Relaxed point defects in YHf3N4 (P63/mmc)

Each is one defect in a periodic cell, named by the atoms that it adds and removes. Nearby atoms may have rearranged, and its site needn't be the most stable one. Unless it was free, the lattice is the bulk crystal's, which may come from another functional.

One interstitial Ni atom (Hf42N56NiY14), relaxed in r2SCAN with the lattice free:
113
Lattice="-6.4969 -5.6362 0.0313 -8.1202 2.817 -0.0144 0.0024 0.1163 -21.6401" pbc="T T T"
Hf -11.372 -2.756 -21.572
Hf -8.105 -2.759 -21.577
Hf -4.877 -2.768 -21.592
Hf -6.495 0.022 -21.558
Hf -9.73 0.06 -21.598
Hf -3.271 0.062 -21.589
Hf -8.114 2.883 -21.607
N -9.729 -3.689 -20.277
N -6.494 -3.703 -20.276
N -11.37 -0.875 -20.292
N -8.144 -0.885 -20.279
N -4.848 -0.892 -20.277
N -1.63 -0.875 -20.289
N -6.497 1.935 -20.277
Hf -13.001 -1.813 -18.952
Hf -9.743 -1.817 -18.951
Hf -6.493 -1.804 -18.976
Hf -8.116 1.004 -18.969
Hf -4.864 1.009 -18.973
Hf -8.116 -4.63 -18.938
Hf -3.25 -1.815 -18.949
N -11.37 -2.744 -17.766
N -8.115 -2.742 -17.771
N -4.873 -2.744 -17.767
N -9.743 0.073 -17.786
N -6.492 0.075 -17.78
N -3.246 0.071 -17.784
N -8.119 2.888 -17.794
Y -9.742 -3.677 -16.195
Y -6.493 -3.675 -16.195
Y -11.366 -0.861 -16.209
Y -8.119 -0.859 -16.21
Y -4.87 -0.857 -16.212
Y -1.62 -0.856 -16.214
Y -6.493 1.959 -16.229
N -6.494 -5.547 -14.619
N -11.364 -2.728 -14.636
N -8.119 -2.73 -14.634
N -4.869 -2.728 -14.637
N -9.741 0.089 -14.648
N -6.494 0.088 -14.65
N -3.245 0.09 -14.647
Hf -12.989 -1.783 -13.453
Hf -9.741 -1.783 -13.455
Hf -6.492 -1.782 -13.46
Hf -3.246 -1.784 -13.459
Hf -8.117 1.037 -13.47
Hf -4.872 1.037 -13.474
Hf -8.115 -4.601 -13.442
N -6.49 1.976 -12.152
N -9.744 -3.656 -12.119
N -6.501 -3.65 -12.124
N -11.358 -0.833 -12.14
N -8.117 -0.837 -12.135
N -4.87 -0.834 -12.132
N -1.621 -0.834 -12.135
Hf -6.484 -5.524 -10.823
Hf -11.376 -2.702 -10.839
Hf -8.121 -2.705 -10.825
Hf -4.87 -2.721 -10.842
Hf -9.74 0.113 -10.842
Hf -6.499 0.106 -10.845
Hf -3.236 0.11 -10.844
N -12.988 -1.759 -9.555
N -6.493 -1.738 -9.552
N -3.249 -1.743 -9.555
N -8.122 1.042 -9.556
N -4.862 1.065 -9.572
N -8.131 -4.596 -9.531
N -9.727 -1.777 -9.548
Hf -6.538 -3.608 -8.269
Hf -11.319 -0.791 -8.285
Hf -6.496 1.992 -8.261
Hf -9.751 -3.636 -8.178
Hf -8.119 -0.819 -8.182
Hf -4.868 -0.797 -8.213
Hf -1.608 -0.819 -8.199
N -4.869 -2.599 -7.105
N -6.505 -5.523 -7.021
N -11.353 -2.706 -7.038
N -8.123 -2.706 -7.009
N -9.73 0.12 -7.015
N -6.492 0.128 -7.005
N -3.251 0.116 -7.016
Y -12.987 -1.584 -5.852
Y -8.119 -4.635 -5.423
Y -9.733 -1.807 -5.433
Y -6.513 -1.799 -5.401
Y -3.233 -1.795 -5.422
Y -8.096 1.016 -5.393
Y -4.89 1.023 -5.39
Ni -12.991 -2.663 -3.978
N -4.864 -2.764 -3.879
N -11.175 -2.847 -3.772
N -8.108 -2.838 -3.801
N -6.497 -0.069 -3.76
N -9.757 -0.012 -3.807
N -3.251 -0.004 -3.805
N -0.185 -0.039 -3.779
Hf -9.695 -3.788 -2.587
Hf -6.462 -3.808 -2.601
Hf -11.395 -0.996 -2.618
Hf -8.128 -0.993 -2.596
Hf -4.878 -1.004 -2.601
Hf -1.663 -0.982 -2.604
Hf -6.501 1.577 -2.276
N -6.495 -1.966 -1.256
N -8.118 -4.746 -1.222
N -12.99 -1.942 -1.191
N -9.748 -1.931 -1.244
N -3.253 -1.946 -1.249
N -8.21 0.85 -1.218
N -4.789 0.861 -1.221
